Relaxed structures: P6/mmm YSi2(10-10) on P-4m2 AlGaAs2(112) [zincblende (110)]

8 cells of YSi2(10-10) on 3 of AlGaAs2(112), with [0001] along [11-1]; the film is strained by +4.2% and +0.7% in the plane and −2.8% along its normal. The learned potential PET-MAD placed the film on the substrate, for up to three pairs of terminations. DFT then relaxed up to 6 Å on each side of the interface, with the rest of the substrate held and the rest of the film rigid, and the same atoms of each slab alone.

The interface (33 Al, 66 As, 33 Ga, 64 Si and 32 Y atoms), relaxed in r2SCAN+rVV10:
228
Lattice="0 8.0066 0 -16.9532 0 0 0 0 48" pbc="T T F"
As -12.909 1.961 6.642
As -7.258 1.961 6.642
As -1.607 1.961 6.642
As -12.881 5.956 6.651
As -7.23 5.956 6.651
As -1.579 5.956 6.651
Ga -11.721 3.949 7.327
Ga -6.07 3.949 7.327
Ga -0.419 3.949 7.327
Al -11.721 7.971 7.316
Al -6.07 7.971 7.316
Al -0.419 7.971 7.316
Ga -14.114 1.949 8.8
Ga -8.463 1.949 8.8
Ga -2.812 1.949 8.8
Al -14.114 5.964 8.775
Al -8.463 5.964 8.775
Al -2.811 5.964 8.775
As -15.529 3.96 8.9
As -9.878 3.96 8.9
As -4.227 3.96 8.9
As -15.536 7.957 8.886
As -9.885 7.957 8.886
As -4.234 7.957 8.886
As -12.748 5.951 10.848
As -7.097 5.951 10.848
As -1.446 5.951 10.848
As -12.733 1.963 10.868
As -7.082 1.963 10.868
As -1.431 1.963 10.868
Al -11.312 3.962 10.896
Al -5.661 3.962 10.896
Al -0.01 3.962 10.896
Ga -11.323 7.954 10.894
Ga -5.672 7.954 10.894
Ga -0.021 7.954 10.894
Al -14.128 1.95 12.876
Al -8.477 1.95 12.876
Al -2.825 1.95 12.876
As -15.54 3.95 12.874
As -9.889 3.95 12.874
As -4.238 3.95 12.874
Ga -14.128 5.953 12.876
Ga -8.477 5.953 12.876
Ga -2.825 5.953 12.876
As -15.54 7.957 12.878
As -9.889 7.957 12.878
As -4.238 7.957 12.878
As -12.715 1.955 14.876
As -7.064 1.955 14.876
As -1.413 1.955 14.876
Ga -11.302 3.959 14.878
Ga -5.651 3.959 14.878
Ga 0 3.959 14.878
As -12.715 5.963 14.88
As -7.064 5.963 14.88
As -1.413 5.963 14.88
Al -11.302 7.962 14.878
Al -5.651 7.962 14.878
Al 0 7.962 14.878
Ga -14.128 1.965 16.88
Ga -8.477 1.965 16.88
Ga -2.825 1.965 16.88
As -15.54 3.969 16.882
As -9.889 3.969 16.882
As -4.238 3.969 16.882
Al -14.128 5.968 16.88
Al -8.477 5.968 16.88
Al -2.825 5.968 16.88
As -15.54 7.968 16.878
As -9.889 7.968 16.878
As -4.238 7.968 16.878
As -12.715 1.974 18.883
As -7.064 1.974 18.883
As -1.413 1.974 18.883
Al -11.302 3.974 18.881
Al -5.651 3.974 18.881
Al 0 3.974 18.881
As -12.715 5.973 18.879
As -7.064 5.973 18.879
As -1.413 5.973 18.879
Ga -11.302 7.977 18.881
Ga -5.651 7.977 18.881
Ga 0 7.977 18.881
Al -14.128 1.98 20.883
Al -8.477 1.98 20.883
Al -2.825 1.98 20.883
As -15.54 3.979 20.881
As -9.889 3.979 20.881
As -4.238 3.979 20.881
Ga -14.128 5.983 20.883
Ga -8.477 5.983 20.883
Ga -2.825 5.983 20.883
As -15.54 7.987 20.885
As -9.889 7.987 20.885
As -4.238 7.987 20.885
Ga -5.698 3.962 22.82
As -7.061 5.966 22.847
Al -5.708 7.985 22.831
As -12.7 1.977 22.876
As -7.096 1.978 22.855
As -1.384 1.968 22.888
Ga -16.917 3.979 22.924
Ga -11.3 4.011 22.899
As -12.758 5.979 22.943
As -1.397 5.979 22.892
Al -16.914 7.969 22.922
Al -11.309 7.952 22.887
Ga -2.938 1.964 24.789
As -4.328 3.96 24.793
Al -2.968 5.969 24.773
As -9.768 7.928 24.785
As -4.329 7.981 24.799
Ga -14.106 1.955 24.882
Ga -8.5 1.999 24.857
As -9.857 4.026 24.883
Al -8.353 5.956 24.909
As -15.5 3.985 25.023
As -15.515 7.944 25.006
Al -14.03 5.976 25.066
Al -0.397 3.921 26.647
Ga -0.41 7.935 26.634
As -12.299 1.902 26.658
Ga -5.753 0.046 26.787
Al -5.772 3.936 26.764
As -1.771 1.937 26.889
As -7.249 1.985 26.89
As -1.812 5.935 26.875
Ga -10.925 7.86 26.905
Al -11.103 4.078 27.004
As -7.071 5.997 26.994
As -12.592 6.056 27.133
Si -13.755 1.67 28.449
Si -9.312 0.079 28.819
Si -9.283 4.081 28.805
Si -4.748 0.752 28.907
Si -4.743 3.216 28.879
Si -13.671 3.97 28.977
Si -0.527 4.183 29.114
Si -0.473 7.994 29.127
Y -7.402 2.038 29.92
Y -7.378 6.076 29.888
Y -2.67 6.081 29.901
Y -2.38 2.022 30.017
Y -11.443 6 29.95
Y -11.304 2.141 30.054
Y -15.509 6.034 30.185
Si -13.425 0.16 30.342
Y -15.709 2.103 30.305
Si -5.071 4.049 31.002
Si -9.479 0.005 31.127
Si -5.089 0.057 31.079
Si -9.336 4.112 31.112
Si -13.472 4.093 31.241
Si -0.719 4.143 31.338
Si -0.55 7.997 31.377
Si -15.262 0.023 32.246
Si -11.618 0.019 32.17
Si -7.261 0.046 32.184
Si -2.874 0.032 32.203
Si -2.957 4.035 32.203
Si -7.172 4.053 32.181
Si -15.549 4.083 32.329
Si -11.365 4.054 32.27
Y -5.037 6.051 33.294
Y -13.456 2.042 33.429
Y -9.311 2.037 33.401
Y -5.041 2.042 33.367
Y -9.278 6.045 33.428
Y -0.73 2.044 33.496
Y -13.467 6.029 33.47
Y -0.761 6.048 33.524
Si -15.618 0.048 34.556
Si -11.38 0.048 34.556
Si -7.141 0.048 34.556
Si -2.903 0.048 34.556
Si -15.618 4.051 34.556
Si -11.38 4.051 34.556
Si -7.141 4.051 34.556
Si -2.903 4.051 34.556
Si -13.5 0.041 35.645
Si -9.262 0.041 35.645
Si -5.024 0.041 35.645
Si -0.785 0.041 35.645
Si -13.5 4.045 35.645
Si -9.262 4.045 35.645
Si -5.024 4.045 35.645
Si -0.785 4.045 35.645
Y -15.625 2.047 36.771
Y -11.387 2.047 36.771
Y -7.148 2.047 36.771
Y -2.91 2.047 36.771
Y -15.625 6.05 36.771
Y -11.387 6.05 36.771
Y -7.148 6.05 36.771
Y -2.91 6.05 36.771
Si -13.505 0.044 37.961
Si -9.267 0.044 37.961
Si -5.028 0.044 37.961
Si -0.79 0.044 37.961
Si -13.505 4.047 37.961
Si -9.267 4.047 37.961
Si -5.028 4.047 37.961
Si -0.79 4.047 37.961
Si -15.62 0.048 39.088
Si -11.382 0.048 39.088
Si -7.144 0.048 39.088
Si -2.905 0.048 39.088
Si -15.62 4.051 39.088
Si -11.382 4.051 39.088
Si -7.144 4.051 39.088
Si -2.905 4.051 39.088
Y -13.506 2.045 40.31
Y -9.268 2.045 40.31
Y -5.03 2.045 40.31
Y -0.791 2.045 40.31
Y -13.506 6.048 40.31
Y -9.268 6.048 40.31
Y -5.03 6.048 40.31
Y -0.791 6.048 40.31
Si -15.629 0.041 41.362
Si -11.391 0.041 41.362
Si -7.152 0.041 41.362
Si -2.914 0.041 41.362
Si -15.629 4.044 41.362
Si -11.391 4.044 41.362
Si -7.152 4.044 41.362
Si -2.914 4.044 41.362

The strained slab of P6/mmm YSi2(10-10) alone (64 Si and 32 Y atoms), relaxed in r2SCAN+rVV10:
96
Lattice="0 8.0066 0 -16.9532 0 0 0 0 25.6" pbc="T T F"
Si -13.519 0.04 6.558
Si -9.281 0.04 6.558
Si -5.043 0.04 6.558
Si -0.804 0.04 6.558
Si -13.519 4.043 6.558
Si -9.281 4.043 6.558
Si -5.043 4.044 6.558
Si -0.804 4.043 6.558
Y -15.637 2.042 7.631
Y -11.399 2.042 7.631
Y -7.161 2.042 7.631
Y -2.923 2.042 7.631
Y -15.637 6.046 7.631
Y -11.399 6.045 7.631
Y -7.161 6.045 7.631
Y -2.923 6.046 7.631
Si -13.517 0.042 8.817
Si -9.279 0.042 8.817
Si -5.04 0.042 8.817
Si -0.802 0.042 8.817
Si -13.517 4.045 8.817
Si -9.279 4.045 8.817
Si -5.04 4.045 8.817
Si -0.802 4.045 8.817
Si -15.637 0.04 9.942
Si -11.398 0.04 9.942
Si -7.16 0.04 9.942
Si -2.921 0.04 9.942
Si -15.637 4.043 9.942
Si -11.398 4.043 9.942
Si -7.16 4.043 9.942
Si -2.921 4.043 9.942
Y -13.519 2.043 11.133
Y -9.279 2.043 11.132
Y -5.042 2.043 11.133
Y -0.803 2.043 11.133
Y -13.519 6.046 11.132
Y -9.28 6.046 11.133
Y -5.041 6.046 11.133
Y -0.803 6.046 11.133
Si -15.635 0.045 12.26
Si -11.397 0.045 12.26
Si -7.158 0.045 12.26
Si -2.92 0.045 12.26
Si -15.635 4.048 12.26
Si -11.397 4.048 12.26
Si -7.158 4.048 12.26
Si -2.92 4.048 12.26
Si -13.517 0.038 13.348
Si -9.279 0.038 13.348
Si -5.04 0.038 13.348
Si -0.802 0.038 13.348
Si -13.517 4.041 13.348
Si -9.279 4.041 13.348
Si -5.04 4.041 13.348
Si -0.802 4.041 13.348
Y -15.642 2.043 14.474
Y -11.403 2.043 14.474
Y -7.165 2.043 14.474
Y -2.927 2.043 14.474
Y -15.642 6.047 14.474
Y -11.403 6.047 14.474
Y -7.165 6.047 14.474
Y -2.927 6.047 14.474
Si -13.522 0.041 15.664
Si -9.284 0.041 15.664
Si -5.045 0.041 15.664
Si -0.807 0.041 15.664
Si -13.522 4.044 15.664
Si -9.284 4.044 15.664
Si -5.045 4.044 15.664
Si -0.807 4.044 15.664
Si -15.637 0.045 16.791
Si -11.399 0.045 16.791
Si -7.161 0.045 16.791
Si -2.922 0.045 16.791
Si -15.637 4.048 16.791
Si -11.399 4.048 16.791
Si -7.161 4.048 16.791
Si -2.922 4.048 16.791
Y -13.523 2.042 18.013
Y -9.285 2.042 18.013
Y -5.047 2.042 18.013
Y -0.808 2.042 18.013
Y -13.523 6.045 18.013
Y -9.285 6.045 18.013
Y -5.047 6.045 18.013
Y -0.808 6.045 18.013
Si -15.646 0.038 19.065
Si -11.408 0.038 19.065
Si -7.169 0.038 19.065
Si -2.931 0.038 19.065
Si -15.646 4.041 19.065
Si -11.408 4.041 19.065
Si -7.169 4.041 19.065
Si -2.931 4.041 19.065
